Relaxed structures from a DFT study of SiH2OC(CH3)(CHC(CH3)(O)) adsorbed on Si-terminated IrSi(011) (axes b < a < c)

They can include metastable forms and reference structures, such as a clean host or a free molecule. Learned potentials proposed many of the starting structures, and made any amorphous part.

A slab (C5H9Ir48O2Si49), relaxed in rev-vdW-DF2 with the first 48 atoms held:
113
Lattice="13.176 0 0 -5.5698 11.9409 0 0 0 25" pbc="T T F"
Si 6.923 2.416 6
Si -0.296 2.818 6
Si 2.237 5.401 6
Si 8.194 5.803 6
Si -2.449 8.386 6
Si 3.507 8.788 6
Si 6.04 11.371 6
Si -1.179 11.774 6
Ir 0.398 0.6 6.788
Ir 4.62 2.107 6.788
Ir 8.888 3.585 6.788
Ir -0.066 5.092 6.788
Ir 4.201 6.571 6.788
Ir 8.423 8.078 6.788
Ir -0.485 9.556 6.788
Ir 3.737 11.063 6.788
Ir 6.696 0.194 7.05
Ir 10.963 1.672 7.05
Ir 2.009 3.179 7.05
Ir 6.277 4.657 7.05
Ir -2.677 6.164 7.05
Ir 1.59 7.643 7.05
Ir 5.812 9.15 7.05
Ir -3.096 10.628 7.05
Si 2.703 0.961 7.837
Si 8.66 1.364 7.837
Si 11.193 3.947 7.837
Si 3.973 4.349 7.837
Si 6.506 6.932 7.837
Si -0.713 7.334 7.837
Si 1.82 9.917 7.837
Si 7.777 10.319 7.837
Si 12.434 0.724 8.916
Si 5.215 1.126 8.916
Si 7.747 3.709 8.916
Si 0.528 4.111 8.916
Si 3.061 6.694 8.916
Si 9.018 7.096 8.916
Si -1.625 9.68 8.916
Si 4.331 10.082 8.916
Ir 10.131 0.415 9.704
Ir 1.222 1.894 9.704
Ir 5.444 3.401 9.704
Ir 9.712 4.879 9.704
Ir 0.758 6.386 9.704
Ir 5.025 7.864 9.704
Ir -3.929 9.371 9.704
Ir 0.339 10.849 9.704
Ir 7.524 1.504 9.912
Ir -1.37 2.98 9.909
Ir 2.835 4.486 9.9
Ir 7.11 5.955 9.911
Ir -1.849 7.47 9.91
Ir 2.415 8.943 9.907
Ir 6.625 10.443 9.887
Ir -2.261 11.931 9.925
Si 3.499 2.28 10.729
Si 9.508 2.652 10.729
Si -1.168 5.254 10.736
Si 4.818 5.631 10.746
Si 7.327 8.238 10.727
Si 2.631 11.219 10.731
Si -4.57 11.621 10.683
Si 0.095 8.627 10.799
Si -0.754 11.055 11.848
Si 0.149 2.098 11.916
Si 6.139 2.495 11.886
Si 8.593 5.108 11.876
Si 1.46 5.464 11.875
Si 3.898 8.088 11.875
Si -3.237 8.449 11.884
Si 5.256 11.433 11.868
Ir 5.975 9.21 12.529
Ir 6.845 0.266 12.576
Ir 10.991 1.835 12.55
Ir 2.17 3.255 12.573
Ir 6.286 4.821 12.601
Ir -2.514 6.246 12.564
Ir 1.582 7.818 12.582
Ir -3.041 10.753 12.582
Ir 4.185 1.306 12.75
Ir 7.5 11.777 12.704
Ir 8.38 2.865 12.797
Ir -0.489 4.299 12.8
Ir 3.684 5.859 12.803
Ir 8.014 7.298 12.758
Ir 3.327 10.286 12.794
Ir -0.991 8.85 13.139
Si 9.11 0.634 13.39
Si 4.4 3.587 13.414
Si 10.356 4.028 13.407
Si -0.254 6.565 13.425
Si 5.674 7.024 13.407
Si 1.042 10.01 13.44
Si 1.867 1.01 13.573
Si 8.179 9.581 13.604
H -1.506 8.615 14.745
Si -2.22 10.323 14.73
O 1.679 0.912 15.254
H -0.519 2.386 15.408
C 8.389 9.859 15.53
H -1.242 11.157 15.478
C 0.443 0.499 15.727
C 7.651 11.143 15.812
O -3.386 9.986 15.853
H 8.347 7.774 16.111
H 6.753 8.574 16.149
C -0.385 1.643 16.213
H 6.635 11.002 16.191
C 7.825 8.71 16.357
H 11.805 1.314 16.565
H 0.142 2.152 17.036
H 7.953 8.92 17.43

A slab (C5H9Ir48O2Si49), relaxed in rev-vdW-DF2 with the first 48 atoms held:
113
Lattice="13.176 0 0 -5.5698 11.9409 0 0 0 25" pbc="T T F"
Si 6.923 2.416 6
Si -0.296 2.818 6
Si 2.237 5.401 6
Si 8.194 5.803 6
Si -2.449 8.386 6
Si 3.507 8.788 6
Si 6.04 11.371 6
Si -1.179 11.774 6
Ir 0.398 0.6 6.788
Ir 4.62 2.107 6.788
Ir 8.888 3.585 6.788
Ir -0.066 5.092 6.788
Ir 4.201 6.571 6.788
Ir 8.423 8.078 6.788
Ir -0.485 9.556 6.788
Ir 3.737 11.063 6.788
Ir 6.696 0.194 7.05
Ir 10.963 1.672 7.05
Ir 2.009 3.179 7.05
Ir 6.277 4.657 7.05
Ir -2.677 6.164 7.05
Ir 1.59 7.643 7.05
Ir 5.812 9.15 7.05
Ir -3.096 10.628 7.05
Si 2.703 0.961 7.837
Si 8.66 1.364 7.837
Si 11.193 3.947 7.837
Si 3.973 4.349 7.837
Si 6.506 6.932 7.837
Si -0.713 7.334 7.837
Si 1.82 9.917 7.837
Si 7.777 10.319 7.837
Si 12.434 0.724 8.916
Si 5.215 1.126 8.916
Si 7.747 3.709 8.916
Si 0.528 4.111 8.916
Si 3.061 6.694 8.916
Si 9.018 7.096 8.916
Si -1.625 9.68 8.916
Si 4.331 10.082 8.916
Ir 10.131 0.415 9.704
Ir 1.222 1.894 9.704
Ir 5.444 3.401 9.704
Ir 9.712 4.879 9.704
Ir 0.758 6.386 9.704
Ir 5.025 7.864 9.704
Ir -3.929 9.371 9.704
Ir 0.339 10.849 9.704
Ir 7.525 1.507 9.914
Ir -1.374 2.979 9.908
Ir 7.111 5.955 9.908
Ir -1.848 7.46 9.906
Ir 2.426 8.95 9.911
Ir 6.62 10.442 9.894
Ir -2.257 11.925 9.875
Ir 2.838 4.483 9.951
Si 3.519 2.259 10.71
Si 9.499 2.663 10.733
Si 4.833 5.635 10.74
Si 0.121 8.623 10.725
Si 2.616 11.232 10.737
Si -4.559 11.612 10.675
Si -1.143 5.223 10.814
Si 7.328 8.232 10.752
Si 0.121 2.136 11.885
Si 6.131 2.511 11.882
Si 8.589 5.147 11.881
Si 1.421 5.468 11.875
Si 3.905 8.11 11.883
Si -3.27 8.459 11.91
Si -0.781 11.111 11.867
Si 5.214 11.433 11.86
Ir 10.975 1.856 12.532
Ir 5.965 9.22 12.544
Ir -3.106 10.808 12.453
Ir 6.832 0.301 12.594
Ir 6.297 4.844 12.614
Ir -2.502 6.242 12.582
Ir 1.588 7.812 12.567
Ir 2.089 3.271 12.71
Ir 7.445 11.801 12.66
Ir 4.155 1.346 12.77
Ir 8.37 2.88 12.809
Ir 3.676 5.859 12.773
Ir 8.011 7.343 12.819
Ir -1.02 8.86 12.785
Ir 3.296 10.304 12.801
Ir -0.483 4.339 13.176
Si 9.092 0.651 13.416
Si 4.424 3.613 13.405
Si 10.319 4.047 13.415
Si 5.655 7.032 13.418
Si 0.96 10.017 13.394
Si -0.294 6.677 13.453
Si 1.847 0.931 13.58
Si 8.211 9.652 13.603
Si 1.253 3.654 14.849
H -0.567 3.796 14.796
O 8.247 9.913 15.282
H 5.529 9.957 15.339
C 1.473 0.977 15.494
H 1.635 4.797 15.722
C 7.404 10.931 15.713
C 0.151 0.3 15.754
O 1.338 2.367 15.892
H -2.828 11.249 16.042
H 3.566 0.895 16.068
H 12.55 0.983 16.105
C 6.069 10.441 16.174
C 2.623 0.372 16.294
H 5.452 11.258 16.57
H 6.205 9.678 16.956
H 2.414 0.463 17.372

A slab (C5H9Ir48O2Si49), relaxed in rev-vdW-DF2 with the first 48 atoms held:
113
Lattice="13.176 0 0 -5.5698 11.9409 0 0 0 25" pbc="T T F"
Si 6.923 2.416 6
Si -0.296 2.818 6
Si 2.237 5.401 6
Si 8.194 5.803 6
Si -2.449 8.386 6
Si 3.507 8.788 6
Si 6.04 11.371 6
Si -1.179 11.774 6
Ir 0.398 0.6 6.788
Ir 4.62 2.107 6.788
Ir 8.888 3.585 6.788
Ir -0.066 5.092 6.788
Ir 4.201 6.571 6.788
Ir 8.423 8.078 6.788
Ir -0.485 9.556 6.788
Ir 3.737 11.063 6.788
Ir 6.696 0.194 7.05
Ir 10.963 1.672 7.05
Ir 2.009 3.179 7.05
Ir 6.277 4.657 7.05
Ir -2.677 6.164 7.05
Ir 1.59 7.643 7.05
Ir 5.812 9.15 7.05
Ir -3.096 10.628 7.05
Si 2.703 0.961 7.837
Si 8.66 1.364 7.837
Si 11.193 3.947 7.837
Si 3.973 4.349 7.837
Si 6.506 6.932 7.837
Si -0.713 7.334 7.837
Si 1.82 9.917 7.837
Si 7.777 10.319 7.837
Si 12.434 0.724 8.916
Si 5.215 1.126 8.916
Si 7.747 3.709 8.916
Si 0.528 4.111 8.916
Si 3.061 6.694 8.916
Si 9.018 7.096 8.916
Si -1.625 9.68 8.916
Si 4.331 10.082 8.916
Ir 10.131 0.415 9.704
Ir 1.222 1.894 9.704
Ir 5.444 3.401 9.704
Ir 9.712 4.879 9.704
Ir 0.758 6.386 9.704
Ir 5.025 7.864 9.704
Ir -3.929 9.371 9.704
Ir 0.339 10.849 9.704
Ir 7.519 1.506 9.9
Ir -1.37 2.997 9.941
Ir 2.831 4.478 9.929
Ir 7.113 5.95 9.885
Ir -1.855 7.473 9.907
Ir 2.424 8.938 9.912
Ir 6.639 10.465 9.935
Ir -2.264 11.916 9.878
Si 3.529 2.256 10.678
Si 9.493 2.65 10.723
Si -1.177 5.266 10.703
Si 4.828 5.626 10.706
Si 7.321 8.223 10.742
Si 0.128 8.615 10.722
Si 2.621 11.225 10.703
Si -4.559 11.615 10.719
Si 1.4 5.412 11.846
Si 0.068 2.012 11.876
Si 6.059 2.482 11.92
Si 8.57 5.083 11.875
Si 3.876 8.036 11.885
Si -3.293 8.392 11.905
Si -0.829 11.023 11.856
Si 5.186 11.359 11.87
Ir 6.791 0.234 12.515
Ir 10.908 1.78 12.537
Ir 6.267 4.811 12.514
Ir -2.518 6.158 12.54
Ir 5.918 9.121 12.53
Ir -3.147 10.742 12.463
Ir 2.083 3.191 12.589
Ir 1.562 7.748 12.564
Ir 4.146 1.272 12.689
Ir 3.632 5.767 12.716
Ir 8.314 2.831 12.771
Ir 7.983 7.274 12.796
Ir -1.043 8.788 12.766
Ir 3.251 10.233 12.751
Ir 7.37 11.706 12.768
Ir -0.528 4.217 12.938
Si 9.027 0.584 13.375
Si 10.293 3.96 13.429
Si -0.309 6.562 13.399
Si 5.609 6.932 13.415
Si 0.927 9.96 13.389
Si 1.904 0.906 13.518
Si 4.377 3.551 13.591
Si 8.212 9.544 13.597
Si 1.092 3.658 14.65
C 13.035 0.293 15.121
H 4.545 3.473 15.082
C 1.209 0.99 15.31
H 12.198 0.98 15.28
O 8.076 9.876 15.289
C 7.147 10.889 15.345
H 5.472 9.539 15.454
H 1.447 4.766 15.585
O 0.944 2.361 15.685
H 5.053 11.264 15.7
C 5.812 10.491 15.881
H -3.225 11.277 16.131
C 2.096 0.376 16.382
H 3.028 0.955 16.464
H 5.917 10.359 16.974
H 1.581 0.394 17.356
